Relaxed structures: P21/c La2SiO5(10-1) on P-3m1 MgCl2(0001)

2 cells of La2SiO5(10-1) on 12 of MgCl2(0001), with [010] along [11-20]; the film is strained by −3.0% and −3.6% in the plane and +2.8% along its normal. The learned potential PET-MAD placed the film on the substrate, for up to three pairs of terminations. DFT then relaxed up to 6 Å on each side of the interface, with the rest of the substrate held and the rest of the film rigid, and the same atoms of each slab alone.

The interface (96 Cl, 48 La, 48 Mg, 120 O and 24 Si atoms), relaxed in r2SCAN+rVV10:
336
Lattice="-7.2295 0 0 0 -18.7829 0 0 0 56" pbc="T T F"
Cl -5.426 -17.743 7.432
Cl -1.811 -17.743 7.432
Cl -3.618 -14.613 7.432
Cl -0.004 -14.613 7.432
Cl -5.426 -11.482 7.432
Cl -1.811 -11.482 7.432
Cl -3.618 -8.352 7.432
Cl -0.004 -8.352 7.432
Cl -5.426 -5.221 7.432
Cl -1.811 -5.221 7.432
Cl -3.618 -2.091 7.432
Cl -0.004 -2.091 7.432
Mg -5.429 -15.657 8.81
Mg -1.814 -15.657 8.81
Mg -3.621 -12.527 8.81
Mg -0.006 -12.527 8.81
Mg -5.429 -9.396 8.81
Mg -1.814 -9.396 8.81
Mg -3.621 -6.266 8.81
Mg -0.006 -6.266 8.81
Mg -5.429 -3.135 8.81
Mg -1.814 -3.135 8.81
Mg -3.621 -0.005 8.81
Mg -0.006 -0.005 8.81
Cl -3.62 -16.7 10.175
Cl -0.005 -16.7 10.175
Cl -5.427 -13.57 10.175
Cl -1.812 -13.57 10.175
Cl -3.62 -10.44 10.175
Cl -0.005 -10.44 10.175
Cl -5.427 -7.309 10.175
Cl -1.812 -7.309 10.175
Cl -3.62 -4.178 10.175
Cl -0.005 -4.178 10.175
Cl -5.427 -1.048 10.175
Cl -1.812 -1.048 10.175
Cl -5.422 -17.739 13.268
Cl -1.807 -17.739 13.268
Cl -3.615 -14.609 13.268
Cl 0 -14.609 13.268
Cl -5.422 -11.478 13.268
Cl -1.807 -11.478 13.268
Cl -3.615 -8.348 13.268
Cl 0 -8.348 13.268
Cl -5.422 -5.218 13.268
Cl -1.807 -5.218 13.268
Cl -3.615 -2.087 13.268
Cl 0 -2.087 13.268
Mg -5.422 -15.652 14.634
Mg -1.807 -15.652 14.634
Mg -3.615 -12.522 14.634
Mg 0 -12.522 14.634
Mg -5.422 -9.391 14.634
Mg -1.807 -9.391 14.634
Mg -3.615 -6.261 14.634
Mg 0 -6.261 14.634
Mg -5.422 -3.131 14.634
Mg -1.807 -3.131 14.634
Mg -3.615 0 14.634
Mg 0 0 14.634
Cl -3.615 -16.696 16
Cl 0 -16.696 16
Cl -5.422 -13.565 16
Cl -1.807 -13.565 16
Cl -3.615 -10.435 16
Cl 0 -10.435 16
Cl -5.422 -7.304 16
Cl -1.807 -7.304 16
Cl -3.615 -4.174 16
Cl 0 -4.174 16
Cl -5.422 -1.044 16
Cl -1.807 -1.044 16
Cl -5.422 -17.739 19.113
Cl -1.807 -17.739 19.113
Cl -3.615 -14.609 19.113
Cl 0 -14.609 19.113
Cl -5.422 -11.478 19.113
Cl -1.807 -11.478 19.113
Cl -3.615 -8.348 19.113
Cl 0 -8.348 19.113
Cl -5.422 -5.218 19.113
Cl -1.807 -5.218 19.113
Cl -3.615 -2.087 19.113
Cl 0 -2.087 19.113
Mg -5.422 -15.652 20.479
Mg -1.807 -15.652 20.479
Mg -3.615 -12.522 20.479
Mg 0 -12.522 20.479
Mg -5.422 -9.391 20.479
Mg -1.807 -9.391 20.479
Mg -3.615 -6.261 20.479
Mg 0 -6.261 20.479
Mg -5.422 -3.131 20.479
Mg -1.807 -3.131 20.479
Mg -3.615 0 20.479
Mg 0 0 20.479
Cl -3.615 -16.696 21.845
Cl 0 -16.696 21.845
Cl -5.422 -13.565 21.845
Cl -1.807 -13.565 21.845
Cl -3.615 -10.435 21.845
Cl 0 -10.435 21.845
Cl -5.422 -7.304 21.845
Cl -1.807 -7.304 21.845
Cl -3.615 -4.174 21.845
Cl 0 -4.174 21.845
Cl -5.422 -1.044 21.845
Cl -1.807 -1.044 21.845
Cl -3.654 -8.339 24.809
Cl -5.391 -17.716 24.899
Cl -1.792 -17.743 24.935
Cl -0.007 -14.595 24.927
Cl -5.43 -11.494 24.913
Cl -1.846 -11.511 24.89
Cl -0.008 -8.339 24.852
Cl -5.451 -5.192 24.939
Cl -1.778 -5.205 24.909
Cl -3.589 -2.099 24.946
Cl -3.607 -14.593 24.983
Cl -7.212 -2.088 24.956
Mg -5.452 -9.378 26.223
Mg -1.835 -9.38 26.166
Mg -3.625 -6.3 26.218
Mg -7.18 -18.75 26.295
Mg -3.611 -18.767 26.276
Mg -1.787 -15.656 26.333
Mg -5.415 -15.641 26.314
Mg -0.018 -12.513 26.261
Mg -0.013 -6.283 26.309
Mg -1.788 -3.15 26.294
Mg -5.403 -3.118 26.337
Mg -3.637 -12.492 26.354
Cl -7.193 -16.672 27.631
Cl -0.061 -10.434 27.602
Cl -3.628 -10.343 27.587
Cl -5.433 -7.339 27.621
Cl -1.846 -7.345 27.57
Cl -3.587 -4.258 27.636
Cl -5.388 -1.015 27.648
Cl -3.596 -16.708 27.696
Cl -5.459 -13.543 27.702
Cl -1.811 -13.536 27.705
Cl -7.216 -4.173 27.735
Cl -1.772 -1.046 27.672
O -3.57 -11.964 30.094
O -3.595 -2.492 30.106
O -0.33 -17.965 30.342
O -0.321 -8.548 30.309
O -1.395 -15.463 30.371
O -1.391 -6.044 30.39
O -5.042 -15.538 30.676
O -6.034 -10.726 30.67
O -5.031 -6.123 30.68
O -6.088 -1.359 30.743
La -1.481 -10.591 30.908
La -1.507 -1.195 30.941
La -3.231 -14.167 31.022
La -3.233 -4.746 31.016
Si -1.177 -16.864 31.171
Si -4.67 -11.41 31.174
Si -1.166 -7.462 31.161
Si -4.696 -2.005 31.212
La -6.796 -14.216 31.449
La -5.322 -8.306 31.426
La -5.336 -17.703 31.454
La -6.798 -4.811 31.455
O -2.542 -17.541 31.685
O -2.527 -8.148 31.672
O -1.358 -12.744 31.766
O -1.374 -3.353 31.782
O -5.02 -12.723 32.09
O -3.817 -10.332 32.061
O -5.003 -3.344 32.105
O -3.86 -0.93 32.117
O -0.117 -16.448 32.383
O -0.099 -7.062 32.374
O -1.005 -10.364 33.25
O -1.021 -0.971 33.282
O -4.451 -16.467 33.562
O -3.162 -14.146 33.559
O -4.447 -7.082 33.564
O -3.158 -4.758 33.564
O -5.856 -18.581 33.847
O -6.848 -14.043 33.822
O -5.835 -9.213 33.821
O -6.849 -4.653 33.827
La -3.098 -18.516 34.14
La -3.091 -9.127 34.121
La -1.43 -12.639 34.238
La -1.432 -3.252 34.252
Si -7.155 -9.904 34.404
Si -7.167 -0.509 34.427
Si -3.554 -15.449 34.456
Si -3.552 -6.061 34.457
La -5.033 -12.684 34.605
La -5.032 -3.296 34.612
La -6.691 -16.215 34.737
La -6.685 -6.827 34.731
O -2.258 -16.181 35.045
O -2.258 -6.796 35.048
O -3.215 -11.31 35.056
O -3.218 -1.921 35.068
O -6.827 -11.249 35.256
O -6.823 -1.856 35.267
O -0.788 -18.291 35.378
O -0.778 -8.899 35.351
O -4.615 -14.901 35.585
O -4.615 -5.51 35.585
O -3.664 -18.351 36.55
O -3.664 -8.96 36.55
O -0.258 -15.011 36.782
O -0.258 -5.62 36.782
O -1.459 -12.663 36.851
O -1.459 -3.272 36.851
O -5.989 -17.091 37.074
O -5.072 -12.567 37.075
O -5.989 -7.699 37.074
O -5.072 -3.175 37.075
La -1.577 -17.084 37.43
La -1.577 -7.693 37.43
La -3.234 -11.203 37.522
La -3.234 -1.812 37.522
Si -4.72 -17.84 37.687
Si -1.106 -13.992 37.72
Si -4.72 -8.449 37.687
Si -1.106 -4.601 37.72
La -6.848 -11.239 37.885
La -6.848 -1.847 37.885
La -5.193 -14.747 37.978
La -5.193 -5.356 37.978
O -2.375 -14.742 38.333
O -1.455 -9.871 38.333
O -2.375 -5.35 38.333
O -1.455 -0.48 38.333
O -3.877 -16.821 38.628
O -5.074 -9.778 38.555
O -3.877 -7.429 38.628
O -5.074 -0.387 38.555
O -0.052 -13.48 38.859
O -0.052 -4.088 38.859
O -1.002 -16.93 39.824
O -1.002 -7.539 39.824
O -4.408 -13.589 40.056
O -3.209 -11.239 40.125
O -4.408 -4.197 40.056
O -3.209 -1.848 40.125
O -5.911 -15.666 40.348
O -6.826 -11.146 40.35
O -5.911 -6.274 40.348
O -6.826 -1.755 40.35
La -3.09 -15.66 40.705
La -3.09 -6.269 40.705
La -1.434 -9.78 40.797
La -1.434 -0.389 40.797
Si -7.177 -16.418 40.963
Si -3.562 -12.569 40.995
Si -7.177 -7.026 40.963
Si -3.562 -3.177 40.995
La -5.05 -9.815 41.157
La -5.05 -0.424 41.157
La -6.704 -13.327 41.253
La -6.704 -3.935 41.253
O -3.213 -17.841 41.606
O -2.292 -13.318 41.606
O -3.213 -8.45 41.606
O -2.292 -3.926 41.606
O -6.822 -17.747 41.831
O -6.822 -8.355 41.831
O -0.792 -15.398 41.903
O -0.792 -6.006 41.903
O -4.615 -12.056 42.134
O -4.615 -2.665 42.134
O -3.664 -15.506 43.099
O -3.664 -6.115 43.099
O -0.258 -12.166 43.331
O -0.258 -2.775 43.331
O -1.459 -9.818 43.4
O -1.459 -0.427 43.4
O -6.011 -14.256 43.632
O -5.076 -9.724 43.62
O -6.011 -4.865 43.632
O -5.076 -0.333 43.62
La -1.586 -14.217 43.954
La -1.586 -4.825 43.954
La -3.25 -17.753 44.071
La -3.25 -8.361 44.071
Si -4.721 -14.979 44.233
Si -4.721 -5.588 44.233
Si -1.115 -11.148 44.26
Si -1.115 -1.756 44.26
La -6.851 -17.784 44.44
La -6.851 -8.393 44.44
La -5.175 -11.908 44.557
La -5.175 -2.517 44.557
O -1.448 -16.39 44.849
O -2.432 -11.838 44.845
O -1.448 -6.999 44.849
O -2.432 -2.447 44.845
O -5.111 -16.29 45.113
O -3.834 -13.965 45.135
O -5.111 -6.898 45.113
O -3.834 -4.574 45.135
O -0.044 -10.673 45.408
O -0.044 -1.281 45.408
O -0.957 -13.982 46.315
O -0.957 -4.591 46.315
O -3.275 -17.709 46.614
O -4.457 -10.706 46.588
O -3.275 -8.317 46.614
O -4.457 -1.314 46.588
O -6.917 -17.686 46.897
O -6.917 -8.295 46.897
O -5.773 -12.889 46.986
O -5.773 -3.497 46.986
La -1.496 -16.221 47.224
La -2.958 -12.735 47.25
La -1.496 -6.829 47.224
La -2.958 -3.344 47.25
Si -7.12 -13.578 47.527
Si -3.615 -9.647 47.508
Si -7.12 -4.186 47.527
Si -3.615 -0.256 47.508
La -5.053 -16.292 47.673
La -6.804 -10.45 47.746
La -5.053 -6.901 47.673
La -6.804 -1.059 47.746
O -3.256 -14.905 48.007
O -2.241 -10.332 47.979
O -3.256 -5.513 48.007
O -2.241 -0.94 47.979
O -6.888 -14.989 48.295
O -6.888 -5.598 48.295
O -0.726 -12.486 48.372
O -0.726 -3.094 48.372
O -4.718 -18.532 48.606
O -4.718 -9.141 48.606

The strained slab of P21/c La2SiO5(10-1) alone (48 La, 120 O and 24 Si atoms), relaxed in r2SCAN+rVV10:
192
Lattice="-7.2295 0 0 0 -18.7829 0 0 0 32" pbc="T T F"
O -3.558 -11.928 6.732
O -3.558 -2.537 6.733
O -0.33 -17.953 6.983
O -1.382 -15.442 7.042
O -0.33 -8.561 6.983
O -1.381 -6.05 7.042
O -5.023 -15.528 7.344
O -6.041 -10.73 7.339
O -5.023 -6.137 7.344
O -6.041 -1.339 7.339
La -1.482 -10.585 7.595
La -1.482 -1.194 7.595
La -3.22 -14.154 7.691
La -3.22 -4.762 7.691
Si -1.165 -16.854 7.826
Si -4.664 -11.401 7.822
Si -1.165 -7.462 7.825
Si -4.664 -2.01 7.823
La -5.328 -17.704 8.097
La -6.784 -14.218 8.129
La -5.328 -8.313 8.097
La -6.784 -4.826 8.129
O -2.527 -17.524 8.357
O -1.352 -12.743 8.439
O -2.528 -8.133 8.357
O -1.352 -3.352 8.439
O -5 -12.72 8.741
O -3.82 -10.325 8.726
O -4.999 -3.329 8.741
O -3.82 -0.934 8.726
O -0.097 -16.454 9.04
O -0.097 -7.062 9.039
O -1.006 -10.362 9.927
O -1.006 -0.971 9.927
O -4.448 -16.468 10.233
O -3.158 -14.143 10.224
O -4.448 -7.077 10.233
O -3.158 -4.752 10.224
O -5.832 -18.602 10.495
O -6.839 -14.04 10.492
O -5.832 -9.21 10.495
O -6.839 -4.648 10.492
La -3.088 -18.511 10.789
La -3.088 -9.12 10.789
La -1.424 -12.639 10.914
La -1.424 -3.248 10.914
Si -3.549 -15.446 11.121
Si -7.153 -9.901 11.077
Si -3.549 -6.055 11.121
Si -7.153 -0.509 11.077
La -5.026 -12.677 11.269
La -5.026 -3.285 11.269
La -6.678 -16.215 11.402
La -6.678 -6.824 11.402
O -2.252 -16.178 11.709
O -3.21 -11.305 11.72
O -2.252 -6.787 11.709
O -3.21 -1.914 11.72
O -6.823 -11.247 11.924
O -6.823 -1.856 11.924
O -0.774 -18.286 12.023
O -0.774 -8.895 12.023
O -4.61 -14.893 12.248
O -4.61 -5.501 12.248
O -3.658 -18.342 13.213
O -3.658 -8.951 13.213
O -0.252 -15.002 13.445
O -0.252 -5.611 13.445
O -1.454 -12.655 13.514
O -1.454 -3.263 13.514
O -5.983 -17.082 13.737
O -5.066 -12.558 13.738
O -5.983 -7.691 13.737
O -5.066 -3.167 13.738
La -1.571 -17.076 14.093
La -1.571 -7.684 14.093
La -3.228 -11.194 14.185
La -3.228 -1.803 14.185
Si -4.715 -17.831 14.35
Si -4.715 -8.44 14.35
Si -1.101 -13.983 14.383
Si -1.101 -4.592 14.383
La -6.842 -11.23 14.548
La -6.842 -1.839 14.548
La -5.188 -14.738 14.641
La -5.188 -5.347 14.641
O -2.369 -14.733 14.996
O -1.45 -9.863 14.996
O -2.369 -5.342 14.996
O -1.45 -0.471 14.996
O -5.069 -9.77 15.218
O -5.069 -0.378 15.218
O -3.872 -16.812 15.291
O -3.872 -7.421 15.291
O -0.047 -13.471 15.522
O -0.047 -4.08 15.522
O -0.996 -16.922 16.487
O -0.996 -7.53 16.487
O -4.402 -13.58 16.719
O -4.402 -4.189 16.719
O -3.204 -11.231 16.788
O -3.204 -1.839 16.788
O -5.906 -15.657 17.011
O -6.82 -11.138 17.013
O -5.906 -6.266 17.011
O -6.82 -1.746 17.013
La -3.084 -15.652 17.368
La -3.084 -6.26 17.368
La -1.428 -9.771 17.46
La -1.428 -0.38 17.46
Si -7.172 -16.409 17.626
Si -7.172 -7.017 17.626
Si -3.556 -12.56 17.658
Si -3.556 -3.168 17.658
La -5.044 -9.807 17.82
La -5.044 -0.415 17.82
La -6.698 -13.318 17.916
La -6.698 -3.927 17.916
O -3.208 -17.833 18.269
O -2.286 -13.309 18.269
O -3.208 -8.441 18.269
O -2.286 -3.918 18.269
O -6.816 -17.738 18.494
O -6.816 -8.346 18.494
O -0.787 -15.389 18.566
O -0.787 -5.998 18.566
O -4.61 -12.047 18.797
O -4.61 -2.656 18.797
O -3.658 -15.497 19.762
O -3.658 -6.106 19.762
O -0.252 -12.157 19.994
O -0.252 -2.766 19.994
O -1.454 -9.81 20.063
O -1.454 -0.418 20.063
O -6.005 -14.247 20.295
O -5.07 -9.715 20.283
O -6.005 -4.856 20.295
O -5.07 -0.324 20.283
La -1.581 -14.208 20.617
La -1.581 -4.816 20.617
La -3.244 -17.744 20.734
La -3.244 -8.353 20.734
Si -4.715 -14.97 20.896
Si -1.11 -11.139 20.923
Si -4.715 -5.579 20.896
Si -1.11 -1.748 20.923
La -6.845 -17.775 21.102
La -6.845 -8.384 21.102
La -5.17 -11.899 21.22
La -5.17 -2.508 21.22
O -1.443 -16.382 21.512
O -2.426 -11.829 21.508
O -1.443 -6.99 21.512
O -2.426 -2.438 21.508
O -5.105 -16.281 21.776
O -3.828 -13.957 21.798
O -5.105 -6.89 21.776
O -3.828 -4.565 21.798
O -0.039 -10.664 22.071
O -0.039 -1.273 22.071
O -0.952 -13.974 22.978
O -0.952 -4.582 22.978
O -3.269 -17.7 23.277
O -4.451 -10.697 23.251
O -3.269 -8.309 23.277
O -4.451 -1.306 23.251
O -6.911 -17.678 23.56
O -5.767 -12.88 23.649
O -6.911 -8.286 23.56
O -5.767 -3.488 23.649
La -1.49 -16.212 23.887
La -2.953 -12.727 23.913
La -1.49 -6.821 23.887
La -2.953 -3.335 23.913
Si -7.114 -13.569 24.19
Si -3.609 -9.639 24.171
Si -7.114 -4.178 24.19
Si -3.609 -0.247 24.171
La -5.047 -16.283 24.336
La -5.047 -6.892 24.336
La -6.799 -10.442 24.409
La -6.799 -1.05 24.409
O -2.236 -10.323 24.642
O -2.236 -0.932 24.642
O -3.25 -14.896 24.67
O -3.25 -5.505 24.67
O -6.882 -14.981 24.958
O -0.721 -12.477 25.035
O -6.882 -5.589 24.958
O -0.721 -3.085 25.035
O -4.713 -18.524 25.269
O -4.713 -9.132 25.269
